Relaxed point defects in Sc4O3N2 (Cmcm)

Each is one defect in a periodic cell, named by the atoms that it adds and removes. Nearby atoms may have rearranged, and its site needn't be the most stable one. Unless it was free, the lattice is the bulk crystal's, which may come from another functional.

One N vacancy (N27O42Sc56), relaxed in r2SCAN:
125
Lattice="0 -10.3197 0 -10.7162 15.4795 0 0 0 -12.84" pbc="T T T"
Sc -1.534 -5.163 -12.836
Sc -9.182 10.317 -12.836
N -3.063 -3.737 -12.201
N 0 -3.732 -12.216
N -7.654 1.423 -12.201
N -4.593 1.423 -12.195
N -1.53 1.421 -12.197
N -9.186 6.581 -12.197
N -6.124 6.583 -12.195
Sc 0 -7.6 -11.467
Sc -1.53 -2.457 -11.464
Sc -4.594 -2.445 -11.459
Sc -6.122 2.714 -11.459
Sc -3.062 2.711 -11.452
Sc -7.654 7.871 -11.452
Sc -9.186 13.022 -11.464
O -1.531 -6.1 -10.894
O 0 -0.953 -10.917
O -6.122 -0.939 -10.904
O -3.053 -0.941 -10.91
O -7.663 4.218 -10.91
O -4.594 4.221 -10.904
O -9.185 9.379 -10.894
O 0 -8.703 -9.651
Sc -1.54 0.195 -9.683
Sc -9.176 5.355 -9.683
Sc -3.067 -4.939 -9.65
Sc 0 -4.939 -9.604
O -4.591 -3.518 -9.629
O -1.532 -3.52 -9.63
Sc -4.592 0.227 -9.636
O -6.125 1.642 -9.629
O -3.05 1.639 -9.619
Sc -6.124 5.387 -9.636
O -7.666 6.798 -9.619
Sc -7.649 10.541 -9.65
O -9.184 11.96 -9.63
O -3.055 -0.936 -8.355
O 0 -0.934 -8.355
O -7.661 4.224 -8.355
O -1.5 -6.115 -8.323
O -6.129 -0.942 -8.348
O -4.587 4.218 -8.348
O -9.216 9.365 -8.323
Sc 0 -7.657 -7.894
Sc -4.598 -2.441 -7.808
Sc -1.526 -2.426 -7.81
Sc -6.119 2.719 -7.808
Sc -3.053 2.722 -7.787
Sc -7.663 7.882 -7.787
Sc -9.19 13.053 -7.81
N -3.053 -3.74 -7.054
N 0 -3.747 -7.059
N -7.663 1.42 -7.054
N -4.593 1.431 -7.051
N -6.123 6.591 -7.051
N -1.515 1.465 -7.007
N -9.201 6.625 -7.007
Sc 0 -10.308 -6.399
Sc -1.58 -5.118 -6.443
Sc -6.108 0.002 -6.419
Sc -3.057 -0.001 -6.426
Sc -7.659 5.159 -6.426
Sc -4.608 5.162 -6.419
Sc -9.136 10.362 -6.443
N -4.589 -1.426 -5.793
N -1.531 -1.428 -5.793
N -9.186 3.732 -5.793
N -6.127 3.734 -5.793
N -3.044 3.738 -5.764
N -7.672 8.898 -5.764
Sc -1.59 -7.934 -4.989
Sc -3.055 -2.704 -5.033
Sc 0 -2.725 -5.046
Sc -4.615 2.447 -5.035
Sc -7.661 2.456 -5.033
Sc -9.126 7.545 -4.989
Sc -6.101 7.607 -5.035
O 0 -9.361 -4.473
O -1.526 -4.234 -4.499
O -6.121 0.944 -4.488
O -3.057 0.952 -4.485
O -7.659 6.112 -4.485
O -4.595 6.104 -4.488
O -9.19 11.246 -4.499
O -1.513 -6.806 -3.228
Sc -3.052 -5.384 -3.238
O 0 -1.652 -3.211
O -3.068 -1.641 -3.207
Sc -4.605 -0.217 -3.182
Sc -1.53 -0.242 -3.156
O -7.648 3.519 -3.207
O -4.59 3.519 -3.21
Sc -9.187 4.918 -3.156
Sc -6.112 4.942 -3.182
O -9.204 8.673 -3.228
O -6.126 8.679 -3.21
Sc -7.665 10.095 -3.238
Sc 0 -5.358 -3.142
O 0 -9.388 -1.924
O -1.538 -4.223 -1.934
O -6.117 0.936 -1.933
O -3.06 0.939 -1.93
O -7.656 6.099 -1.93
O -4.6 6.096 -1.933
O -9.178 11.256 -1.934
Sc -1.532 -7.874 -1.379
Sc -3.067 -2.723 -1.385
Sc 0 -2.717 -1.377
Sc -7.649 2.437 -1.385
Sc -4.589 2.447 -1.378
Sc -9.184 7.606 -1.379
Sc -6.127 7.606 -1.378
N -1.533 -1.423 -0.656
N -9.183 3.737 -0.656
N 0 -6.585 -0.641
N -4.595 -1.428 -0.638
N -6.122 3.732 -0.638
N -3.058 3.726 -0.63
N -7.658 8.886 -0.63
Sc -6.123 -0.002 0.001
Sc -3.063 -0.002 -0.002
Sc 0 -0.001 -0.001
Sc -7.653 5.158 -0.002
Sc -4.593 5.158 0.001
